Relaxed structures: Im-3m Na(110) on I4/mcm TiSb2(110)

13 cells of Na(110) on 6 of TiSb2(110), with [1-15] along [1-1-1]; the film is strained by +1.9% and +0.0% in the plane and −0.8% along its normal. The learned potential PET-MAD placed the film on the substrate, for up to three pairs of terminations. DFT then relaxed up to 6 Å on each side of the interface, with the rest of the substrate held and the rest of the film rigid, and the same atoms of each slab alone.

The interface (Na52Sb72Ti36), relaxed in r2SCAN+rVV10:
160
Lattice="-11.0742 0 0 2.0097 -14.798 0 0 0 38.4" pbc="T T F"
Sb -4.255 -14.35 7.367
Sb 1.282 -14.35 7.367
Sb -6.84 -12.766 7.369
Sb -1.303 -12.766 7.369
Sb -6.771 -9.417 7.367
Sb -1.234 -9.417 7.367
Sb -9.356 -7.833 7.369
Sb -3.818 -7.833 7.369
Sb -9.286 -4.485 7.367
Sb -3.749 -4.485 7.367
Sb -6.334 -2.901 7.369
Sb -0.797 -2.901 7.369
Sb -9.558 -11.089 8.659
Sb -4.021 -11.089 8.659
Sb -6.537 -6.156 8.659
Sb -1 -6.156 8.659
Sb -9.052 -1.223 8.659
Sb -3.515 -1.223 8.659
Ti -8.311 -13.565 9.745
Ti -2.774 -13.565 9.745
Ti -6.797 -11.1 9.745
Ti -1.26 -11.1 9.745
Ti -5.29 -8.632 9.745
Ti 0.248 -8.632 9.745
Ti -9.313 -6.167 9.745
Ti -3.776 -6.167 9.745
Ti -7.805 -3.7 9.745
Ti -2.268 -3.7 9.745
Ti -6.291 -1.235 9.745
Ti -0.754 -1.235 9.745
Sb -5.54 -13.564 10.586
Sb -0.003 -13.564 10.586
Sb -8.055 -8.631 10.586
Sb -2.518 -8.631 10.586
Sb -5.034 -3.699 10.586
Sb 0.503 -3.699 10.586
Sb -8.344 -11.848 12.073
Sb -2.807 -11.848 12.073
Sb -5.253 -10.349 12.073
Sb 0.284 -10.349 12.073
Sb -5.322 -6.915 12.073
Sb 0.215 -6.915 12.073
Sb -7.769 -5.417 12.073
Sb -2.231 -5.417 12.073
Sb -7.838 -1.982 12.073
Sb -2.301 -1.982 12.073
Sb -10.284 -0.484 12.073
Sb -4.747 -0.484 12.073
Sb -5.541 -13.565 13.507
Sb -0.004 -13.565 13.507
Sb -8.056 -8.632 13.507
Sb -2.519 -8.632 13.507
Sb -5.035 -3.7 13.507
Sb 0.502 -3.7 13.507
Ti -8.309 -13.565 14.433
Ti -2.772 -13.565 14.433
Ti -6.798 -11.098 14.433
Ti -1.261 -11.098 14.433
Ti -5.288 -8.632 14.433
Ti 0.249 -8.632 14.433
Ti -9.314 -6.166 14.433
Ti -3.777 -6.166 14.433
Ti -7.803 -3.7 14.433
Ti -2.266 -3.7 14.433
Ti -6.293 -1.233 14.433
Ti -0.755 -1.233 14.433
Sb -1.003 -6.165 15.349
Sb -9.563 -11.1 15.383
Sb -4.031 -11.104 15.382
Sb -6.532 -6.145 15.415
Sb -3.535 -1.25 15.409
Sb -9.057 -1.227 15.379
Sb -1.208 -12.829 16.741
Sb -6.841 -9.383 16.741
Sb -3.724 -7.897 16.732
Sb -0.7 -2.963 16.742
Sb -4.316 -14.292 16.753
Sb 1.219 -14.304 16.756
Sb -6.763 -12.819 16.77
Sb -1.289 -9.379 16.755
Sb -9.269 -7.902 16.763
Sb -9.353 -4.467 16.75
Sb -3.811 -4.44 16.825
Sb -6.255 -2.943 16.792
Sb -0.968 -6.191 18.277
Sb -9.087 -1.192 18.332
Sb -4.029 -11.12 18.36
Sb 1.506 -11.093 18.358
Sb -6.489 -6.101 18.484
Sb -3.547 -1.304 18.458
Ti -8.331 -13.561 19.048
Ti -2.732 -13.557 18.991
Ti -6.811 -11.101 19.021
Ti -1.249 -11.111 18.995
Ti -5.287 -8.641 18.972
Ti 0.235 -8.638 19.049
Ti -3.674 -6.274 19.016
Ti -9.321 -6.204 19.032
Ti -7.883 -3.671 19.017
Ti -2.11 -3.717 19.032
Ti -6.337 -1.153 19.041
Ti -0.759 -1.224 19.016
Sb -2.655 -8.776 20.275
Sb -7.96 -8.637 20.3
Sb 0.027 -13.594 20.402
Sb -5.426 -13.425 20.402
Sb 0.486 -3.625 20.378
Sb -5.878 -3.244 20.904
Na -0.938 -6.252 21.388
Na 0.908 -10.824 21.618
Na -8.442 -1.422 21.636
Na -4.218 -0.725 21.712
Na -5.376 -6.732 21.838
Na -2.864 -11.915 21.865
Na -8.22 -4.992 21.986
Na -5.776 -10.219 22.055
Na -3.123 -4.016 22.187
Na -7.907 -13.081 22.31
Na -0.778 -1.296 22.299
Na -9.352 -7.935 22.88
Na -2.216 -8.678 23.236
Na -6.006 -3.27 24.345
Na 0.496 -4.451 24.436
Na -5.535 -12.682 24.954
Na 1.087 -13.714 25.135
Na -8.477 -10.412 25.243
Na -2.761 -14.766 25.318
Na -3.304 -5.83 25.303
Na -9.093 -1.175 25.301
Na -1.545 -11.313 25.354
Na -4.732 -9.207 25.436
Na -7.32 -6.578 25.374
Na -2.146 -2.333 25.432
Na -0.188 -7.799 25.65
Na -0.808 -14.237 28.27
Na -7.777 -13.099 28.27
Na -3.672 -11.96 28.27
Na 0.432 -10.822 28.27
Na -6.537 -9.684 28.27
Na -2.432 -8.545 28.27
Na -9.402 -7.407 28.27
Na -5.297 -6.269 28.27
Na -1.192 -5.13 28.27
Na -8.162 -3.992 28.27
Na -4.057 -2.854 28.27
Na 0.048 -1.716 28.27
Na -6.922 -0.577 28.27
Na 1.245 -13.664 31.201
Na -5.724 -12.526 31.201
Na -1.62 -11.387 31.201
Na -8.589 -10.249 31.201
Na -4.484 -9.111 31.201
Na -0.38 -7.972 31.201
Na -7.349 -6.834 31.201
Na -3.245 -5.696 31.201
Na -10.214 -4.557 31.201
Na -6.109 -3.419 31.201
Na -2.005 -2.281 31.201
Na -8.974 -1.142 31.201
Na -4.869 -0.004 31.201

The strained slab of Im-3m Na(110) alone (Na52), relaxed in r2SCAN+rVV10:
52
Lattice="-11.0742 0 0 2.0097 -14.798 0 0 0 22.4" pbc="T T F"
Na -0.786 -14.246 6.802
Na -7.755 -13.107 6.802
Na -3.651 -11.969 6.802
Na 0.454 -10.831 6.802
Na -6.515 -9.692 6.802
Na -2.411 -8.554 6.802
Na -9.38 -7.416 6.802
Na -5.276 -6.277 6.802
Na -1.171 -5.139 6.802
Na -8.14 -4.001 6.802
Na -4.036 -2.862 6.802
Na 0.069 -1.724 6.802
Na -6.9 -0.586 6.802
Na 1.266 -13.677 9.736
Na -5.703 -12.538 9.736
Na -1.598 -11.4 9.736
Na -8.568 -10.262 9.736
Na -4.463 -9.123 9.736
Na -0.358 -7.985 9.736
Na -7.328 -6.847 9.736
Na -3.223 -5.708 9.736
Na -10.193 -4.57 9.736
Na -6.088 -3.432 9.736
Na -1.983 -2.293 9.736
Na -8.953 -1.155 9.736
Na -4.848 -0.017 9.736
Na -0.785 -14.251 12.667
Na -7.754 -13.113 12.667
Na -3.65 -11.974 12.667
Na 0.455 -10.836 12.667
Na -6.514 -9.698 12.667
Na -2.41 -8.559 12.667
Na -9.379 -7.421 12.667
Na -5.275 -6.283 12.667
Na -1.17 -5.144 12.667
Na -8.139 -4.006 12.667
Na -4.035 -2.868 12.667
Na 0.07 -1.73 12.667
Na -6.899 -0.591 12.667
Na 1.268 -13.678 15.598
Na -5.702 -12.54 15.598
Na -1.597 -11.401 15.598
Na -8.567 -10.263 15.598
Na -4.462 -9.124 15.598
Na -0.357 -7.986 15.598
Na -7.327 -6.848 15.598
Na -3.222 -5.71 15.598
Na -10.191 -4.571 15.598
Na -6.087 -3.433 15.598
Na -1.982 -2.295 15.598
Na -8.951 -1.156 15.598
Na -4.847 -0.018 15.598

The interface (Na52Sb72Ti36), relaxed in r2SCAN+rVV10:
160
Lattice="-11.0742 0 0 2.0097 -14.798 0 0 0 38.4" pbc="T T F"
Sb -5.546 -13.569 7.226
Sb -0.009 -13.569 7.226
Sb -8.062 -8.636 7.226
Sb -2.525 -8.636 7.226
Sb -5.04 -3.703 7.226
Sb 0.497 -3.703 7.226
Ti -8.312 -13.562 8.257
Ti -2.775 -13.562 8.257
Ti -6.798 -11.098 8.255
Ti -1.261 -11.098 8.255
Ti -5.291 -8.629 8.257
Ti 0.246 -8.629 8.257
Ti -9.313 -6.165 8.255
Ti -3.776 -6.165 8.255
Ti -7.806 -3.697 8.257
Ti -2.269 -3.697 8.257
Ti -6.292 -1.232 8.255
Ti -0.755 -1.232 8.255
Sb -9.566 -11.093 8.756
Sb -4.028 -11.093 8.756
Sb -6.544 -6.16 8.756
Sb -1.007 -6.16 8.756
Sb -9.06 -1.227 8.756
Sb -3.523 -1.227 8.756
Sb -4.327 -14.302 10.525
Sb 1.21 -14.302 10.525
Sb -6.753 -12.816 10.524
Sb -1.216 -12.816 10.524
Sb -6.842 -9.37 10.525
Sb -1.305 -9.37 10.525
Sb -9.268 -7.883 10.524
Sb -3.731 -7.883 10.524
Sb -9.358 -4.437 10.525
Sb -3.821 -4.437 10.525
Sb -6.247 -2.951 10.524
Sb -0.71 -2.951 10.524
Sb -9.566 -11.096 11.904
Sb -4.029 -11.096 11.904
Sb -6.545 -6.163 11.904
Sb -1.008 -6.163 11.904
Sb -9.06 -1.231 11.904
Sb -3.523 -1.231 11.904
Ti -8.309 -13.565 12.847
Ti -2.772 -13.565 12.847
Ti -6.798 -11.098 12.847
Ti -1.261 -11.098 12.847
Ti -5.288 -8.632 12.847
Ti 0.249 -8.632 12.847
Ti -9.314 -6.166 12.847
Ti -3.777 -6.166 12.847
Ti -7.803 -3.7 12.847
Ti -2.266 -3.7 12.847
Ti -6.293 -1.233 12.847
Ti -0.755 -1.233 12.847
Sb -5.541 -13.565 13.774
Sb -0.004 -13.565 13.774
Sb -8.056 -8.632 13.774
Sb -2.519 -8.632 13.774
Sb -5.035 -3.7 13.774
Sb 0.502 -3.7 13.774
Sb -8.35 -11.852 15.204
Sb -2.809 -11.845 15.193
Sb -5.254 -10.352 15.192
Sb 0.284 -10.343 15.211
Sb -5.329 -6.903 15.206
Sb 0.211 -6.918 15.214
Sb -7.773 -5.416 15.209
Sb -2.232 -5.418 15.222
Sb -7.839 -1.984 15.214
Sb -2.298 -1.991 15.209
Sb -10.282 -0.487 15.206
Sb -4.739 -0.494 15.203
Sb -5.534 -13.595 16.669
Sb -0.001 -13.541 16.676
Sb -8.068 -8.656 16.679
Sb -2.53 -8.602 16.678
Sb -5.029 -3.698 16.681
Sb 0.503 -3.702 16.686
Ti -8.308 -13.571 17.534
Ti -2.757 -13.558 17.511
Ti -6.799 -11.139 17.507
Ti -1.272 -11.062 17.518
Ti -5.316 -8.642 17.504
Ti -9.326 -6.199 17.538
Ti -3.795 -6.147 17.534
Ti -7.818 -3.717 17.538
Ti -6.274 -1.245 17.523
Ti -0.75 -1.208 17.531
Ti 0.244 -8.632 17.556
Ti -2.24 -3.686 17.556
Sb -4.037 -11.107 18.545
Sb -6.589 -6.164 18.643
Sb -3.489 -1.24 18.627
Sb 1.503 -11.104 18.686
Sb -0.994 -6.215 18.701
Sb -9.085 -1.194 18.692
Sb -6.715 -12.913 19.848
Sb -4.101 -14.374 19.895
Sb 1.2 -14.243 19.866
Sb -1.294 -12.634 19.869
Sb -6.788 -9.591 19.863
Sb -1.359 -9.311 19.876
Sb -9.296 -7.966 19.926
Sb -4.01 -7.818 19.875
Sb -9.374 -4.618 19.869
Sb -3.657 -4.429 19.911
Sb -6.351 -2.945 19.859
Sb -0.632 -2.753 19.911
Na -4.087 -10.715 21.685
Na -5.961 -5.406 21.837
Na -4.312 -1.616 21.814
Na -8.692 -11.965 21.949
Na -8.649 -2.533 21.997
Na -2.553 -7.338 22.434
Na 0.174 -9.574 22.506
Na -9.921 -6.15 22.512
Na -1.765 -4.054 22.479
Na -5.569 -14.026 22.609
Na -0.456 -0.741 22.618
Na -7.164 -8.535 22.659
Na -1.417 -13.137 22.839
Na -6.587 -2.215 25.146
Na -6.272 -11.326 25.188
Na -2.154 -10.252 25.293
Na -3.829 -4.572 25.316
Na 0.424 -3.391 25.34
Na 0.861 -12.468 25.411
Na -4.916 -7.954 25.371
Na -7.737 -5.67 25.35
Na -2.621 -1.142 25.399
Na -9.127 -9.039 25.535
Na -0.88 -6.769 25.484
Na -9.47 -0.017 25.497
Na -3.468 -13.618 25.557
Na -5.419 -14.201 28.4
Na -1.314 -13.062 28.4
Na -8.283 -11.924 28.4
Na -4.179 -10.786 28.4
Na -0.074 -9.648 28.4
Na -7.044 -8.509 28.4
Na -2.939 -7.371 28.4
Na -9.908 -6.233 28.4
Na -5.803 -5.094 28.4
Na -1.699 -3.956 28.4
Na -8.668 -2.818 28.4
Na -4.564 -1.679 28.4
Na -0.459 -0.541 28.4
Na -7.471 -14.766 31.331
Na -3.366 -13.627 31.331
Na 0.739 -12.489 31.331
Na -6.231 -11.351 31.331
Na -2.126 -10.213 31.331
Na -9.096 -9.074 31.331
Na -4.991 -7.936 31.331
Na -0.886 -6.798 31.331
Na -7.856 -5.659 31.331
Na -3.751 -4.521 31.331
Na 0.354 -3.383 31.331
Na -6.616 -2.245 31.331
Na -2.511 -1.106 31.331
